Relaxed crystal structures

KFe3O6 (C2/m), relaxed in r2SCAN+U:
{"group": "C2/m", "cell": {"a": 5.068, "b": 8.872, "c": 6.65, "beta": 104.82}, "sites": [["K", "2c", 0, 0, 0.5], ["Fe", "4g", 0, 0.1675, 0], ["Fe", "2b", 0, 0.5, 0], ["O", "4i", 0.2385, 0, 0.1553], ["O", "8j", 0.2086, 0.345, 0.1551]]}

K2Fe3O6 (C2/m), relaxed in r2SCAN+U:
{"group": "C2/m", "cell": {"a": 5.166, "b": 9.125, "c": 6.409, "beta": 105.54}, "sites": [["K", "4h", 0, 0.3349, 0.5], ["Fe", "4g", 0, 0.1706, 0], ["Fe", "2b", 0, 0.5, 0], ["O", "4i", 0.2454, 0, 0.1587], ["O", "8j", 0.2235, 0.3347, 0.1698]]}

K2Fe3O6 (P-1), relaxed in r2SCAN+U:
{"group": "P-1", "cell": {"a": 5.32, "b": 5.174, "c": 6.419, "alpha": 98.24, "beta": 97.27, "gamma": 120.9}, "sites": [["K", "2i", 0.6667, 0.3366, 0.497], ["Fe", "2i", 0.8392, 0.176, -0.0005], ["Fe", "1e", 0.5, 0.5, 0], ["O", "2i", 0.2416, 0.2418, 0.1595], ["O", "2i", 0.9015, 0.5606, 0.1772], ["O", "2i", 0.5528, 0.8727, 0.1612]]}

FeO2 (P-31m), relaxed in r2SCAN+U:
{"group": "P-31m", "cell": {"a": 5.071, "c": 4.625}, "sites": [["Fe", "1a", 0, 0, 0], ["Fe", "2c", "1/3", "2/3", 0], ["O", "6k", 0.3162, 0, 0.2074]]}

FeO2 (C2), relaxed in r2SCAN+U:
{"group": "C2", "cell": {"a": 5.022, "b": 8.85, "c": 4.688, "beta": 90.92}, "sites": [["Fe", "2a", 0, 0, 0], ["Fe", "2a", 0, 0.331, 0], ["Fe", "2a", 0, 0.661, 0], ["O", "4c", 0.3151, 0.9933, 0.2073], ["O", "4c", 0.8495, 0.1534, 0.2077], ["O", "4c", 0.824, 0.8383, 0.198]]}

KFe5O6 (P1), relaxed in r2SCAN+U:
{"group": "P1", "cell": {"a": 3.072, "b": 3.101, "c": 15.911, "alpha": 88.66, "beta": 89.42, "gamma": 60.7}, "sites": [["K", "1a", 0, 0, 0], ["Fe", "1a", 0.3059, 0.3718, 0.6545], ["Fe", "1a", 0.3312, 0.3138, 0.1828], ["Fe", "1a", 0.6525, 0.7142, 0.8154], ["Fe", "1a", 0.6718, 0.6703, 0.3427], ["Fe", "1a", 0.9883, 0.0216, 0.4986], ["O", "1a", 0.3352, 0.3457, 0.8768], ["O", "1a", 0.3775, 0.3452, 0.4211], ["O", "1a", 0.5978, 0.6992, 0.5771], ["O", "1a", 0.6709, 0.6435, 0.1231], ["O", "1a", 0.9768, 0.9889, 0.265], ["O", "1a", 0.9935, 0.0611, 0.7334]]}

KFe2O3 (P21/m), relaxed in r2SCAN+U:
{"group": "P2_1/m", "cell": {"a": 5.533, "b": 3.085, "c": 8.344, "beta": 89.38}, "sites": [["K", "2e", 0.7569, 0.25, 0.0051], ["Fe", "2e", 0.4051, 0.25, 0.3465], ["Fe", "2e", 0.095, 0.25, 0.655], ["O", "2e", 0.7205, 0.25, 0.493], ["O", "2e", 0.0906, 0.25, 0.2402], ["O", "2e", 0.4398, 0.25, 0.7719]]}

KFe2O3 (Cm), relaxed in r2SCAN+U:
{"group": "Cm", "cell": {"a": 5.389, "b": 3.142, "c": 8.454, "beta": 90.92}, "sites": [["K", "2a", 0, 0, 0], ["Fe", "2a", 0.3262, 0, 0.6408], ["Fe", "2a", 0.6702, 0, 0.3262], ["O", "2a", 0.3438, 0, 0.2225], ["O", "2a", 0.6597, 0, 0.7583], ["O", "2a", 0.9871, 0, 0.5117]]}
